Relaxed structures from a DFT study of AlMe adsorbed on α-cristobalite SiO2(101) with 4.9 single silanols per nm²

They can include metastable forms and reference structures, such as a clean host or a free molecule. Learned potentials proposed many of the starting structures, and made any amorphous part.

A slab (AlCH19O64Si32), relaxed in r2SCAN+rVV10 with the first 40 atoms held:
117
Lattice="12.8567 0 0 -2.0524 12.6918 0 0 0 25" pbc="T T F"
H 7.08 2.814 5
H 3.353 5.987 5
H -0.375 9.16 5
H 8.755 12.333 5
H 1.73 0.184 5.474
H 10.859 3.357 5.474
H 7.132 6.53 5.474
H 3.405 9.703 5.474
O 5.86 1.102 6.332
O 2.133 4.275 6.332
O 11.262 7.448 6.332
O 7.535 10.621 6.332
Si 6.589 2.542 6.355
Si 2.862 5.715 6.355
Si -0.866 8.888 6.355
Si 8.264 12.061 6.355
Si 2.254 0.294 6.843
O 9.267 0.518 6.773
Si 11.383 3.467 6.843
O 5.539 3.691 6.773
Si 7.656 6.64 6.843
O 1.812 6.864 6.773
Si 3.929 9.813 6.843
O 10.941 10.037 6.773
O 0 2.816 6.898
O 9.129 5.989 6.898
O 5.402 9.162 6.898
O 1.675 12.335 6.898
Si 5.232 0.017 7.345
O 2.383 1.84 7.29
Si 1.505 3.19 7.345
O 11.512 5.013 7.29
Si 10.634 6.363 7.345
O 7.785 8.186 7.29
Si 6.907 9.536 7.345
O 4.058 11.358 7.29
O 7.806 2.577 7.414
O 4.078 5.75 7.414
O 0.351 8.923 7.414
O 9.48 12.096 7.414
Si 9.109 1.722 7.844
O 10.408 2.679 7.863
Si 5.378 4.894 7.857
O 6.68 5.849 7.863
Si 1.649 8.062 7.853
O 2.953 9.018 7.863
Si 10.775 11.236 7.852
O -0.776 12.189 7.863
O 5.271 0.621 8.846
O 1.524 3.833 8.824
O 10.656 7.018 8.817
O 6.925 10.171 8.826
O 8.938 1.146 9.342
O 1.464 7.45 9.337
O 10.524 10.67 9.341
O 5.195 4.351 9.371
O 9.146 5.397 10.22
Si 9.964 6.794 10.25
Si 4.572 0.398 10.284
O 0.079 2.179 10.253
Si 0.86 3.599 10.271
O 5.433 8.556 10.271
Si 6.246 9.959 10.266
O 1.649 11.734 10.252
O 3.627 1.67 10.592
O -0.159 4.807 10.606
O 8.96 8.016 10.573
O 5.249 11.191 10.573
Si 9.417 1.414 10.863
Si 5.651 4.565 10.913
Si 1.898 7.721 10.876
Si 11.03 10.867 10.867
O -0.374 10.21 11.037
O 10.868 0.787 11.162
O 9.523 2.984 11.203
O 7.124 3.964 11.173
O 3.371 7.119 11.172
O 2.011 9.295 11.16
O -1.679 12.432 11.24
O 5.754 6.137 11.298
Si 12.428 1.13 11.388
O 2.024 3.617 11.396
Si 8.676 4.348 11.369
O 11.113 6.785 11.386
Si 4.909 7.505 11.387
O 7.394 9.978 11.402
Si 1.149 10.648 11.363
O 5.709 0.348 11.453
Si -0.413 5.936 11.743
Si 8.718 9.111 11.743
Si 5.063 12.308 11.725
O 8.331 0.671 11.807
Si 3.349 2.76 11.756
O 0.845 6.944 11.828
O 9.979 10.114 11.845
O 4.601 3.784 11.862
O 8.937 5.011 12.832
O 1.327 11.288 12.832
O -0.187 1.788 12.856
O 5.143 8.211 12.87
O 8.344 8.367 13.142
H 0.719 1.74 13.193
O 3.001 2.005 13.154
H 9.851 4.979 13.151
O -0.78 5.225 13.161
H 6.059 8.195 13.201
O 5.054 11.549 13.197
H 3.369 1.125 13.302
H 8.765 7.525 13.344
H -0.33 4.405 13.389
H 1.991 10.781 13.404
H 5.854 11.681 13.721
Al 4.04 9.784 14.113
H 6.592 9.764 14.854
C 5.61 9.711 15.347
H 5.619 8.792 15.944
H 5.572 10.534 16.072

A slab (AlCH19O64Si32), relaxed in r2SCAN+rVV10 with the first 40 atoms held:
117
Lattice="12.8567 0 0 -2.0524 12.6918 0 0 0 25" pbc="T T F"
H 7.08 2.814 5
H 3.353 5.987 5
H -0.375 9.16 5
H 8.755 12.333 5
H 1.73 0.184 5.474
H 10.859 3.357 5.474
H 7.132 6.53 5.474
H 3.405 9.703 5.474
O 5.86 1.102 6.332
O 2.133 4.275 6.332
O 11.262 7.448 6.332
O 7.535 10.621 6.332
Si 6.589 2.542 6.355
Si 2.862 5.715 6.355
Si -0.866 8.888 6.355
Si 8.264 12.061 6.355
Si 2.254 0.294 6.843
O 9.267 0.518 6.773
Si 11.383 3.467 6.843
O 5.539 3.691 6.773
Si 7.656 6.64 6.843
O 1.812 6.864 6.773
Si 3.929 9.813 6.843
O 10.941 10.037 6.773
O 0 2.816 6.898
O 9.129 5.989 6.898
O 5.402 9.162 6.898
O 1.675 12.335 6.898
Si 5.232 0.017 7.345
O 2.383 1.84 7.29
Si 1.505 3.19 7.345
O 11.512 5.013 7.29
Si 10.634 6.363 7.345
O 7.785 8.186 7.29
Si 6.907 9.536 7.345
O 4.058 11.358 7.29
O 7.806 2.577 7.414
O 4.078 5.75 7.414
O 0.351 8.923 7.414
O 9.48 12.096 7.414
Si 10.775 11.238 7.846
Si 9.108 1.719 7.854
O 10.408 2.675 7.864
Si 5.378 4.892 7.857
O 6.68 5.848 7.862
Si 1.651 8.065 7.854
O 2.952 9.023 7.864
O -0.772 12.186 7.867
O 5.222 0.656 8.821
O 1.537 3.825 8.827
O 10.67 7.007 8.821
O 6.924 10.184 8.824
O 10.525 10.665 9.334
O 8.945 1.14 9.358
O 5.201 4.324 9.359
O 1.466 7.499 9.356
O 9.257 5.298 10.219
O 5.519 8.485 10.235
Si 4.611 0.431 10.291
O 0.174 2.109 10.259
Si 0.908 3.555 10.285
Si 10.019 6.727 10.264
Si 6.298 9.902 10.279
O 1.804 11.689 10.344
O -0.143 4.734 10.633
O 8.983 7.912 10.617
O 3.595 1.619 10.666
O 5.267 11.086 10.676
Si 11.077 10.813 10.845
Si 9.468 1.338 10.883
Si 5.701 4.516 10.892
Si 1.961 7.672 10.89
O -0.304 10.169 10.935
O 10.941 0.728 11.11
O 7.179 3.904 11.102
O 3.442 7.071 11.095
O 5.856 0.495 11.321
O 9.558 2.897 11.28
O 5.823 6.081 11.284
O 2.074 9.232 11.309
O -1.61 12.362 11.282
Si 12.492 1.072 11.389
O 2.067 3.607 11.407
Si 8.722 4.276 11.366
O 11.186 6.752 11.382
Si 4.981 7.453 11.372
O 7.474 9.928 11.386
Si 1.198 10.579 11.359
Si 5.075 12.297 11.721
O 8.44 0.525 11.842
Si 3.383 2.752 11.821
Si -0.359 5.883 11.757
O 0.925 6.863 11.83
Si 8.777 9.043 11.759
O 10.067 10.02 11.829
O 4.668 3.735 11.854
O 8.934 4.98 12.821
O 5.163 8.166 12.826
O -0.15 1.728 12.86
O 1.283 11.142 12.895
H 0.792 11.954 13.082
H 0.757 1.747 13.197
O 3.024 2.076 13.242
H 9.826 4.913 13.19
O -0.731 5.211 13.192
H 6.036 8.088 13.232
O 8.426 8.344 13.183
O 4.665 11.65 13.196
H 8.785 7.466 13.35
H 4.921 10.731 13.374
H -0.247 4.427 13.467
H 3.711 1.51 13.707
Al 3.055 12.23 14.459
H 3.336 9.659 14.767
C 3.331 10.527 15.44
H 4.284 10.523 15.984
H 2.55 10.343 16.182
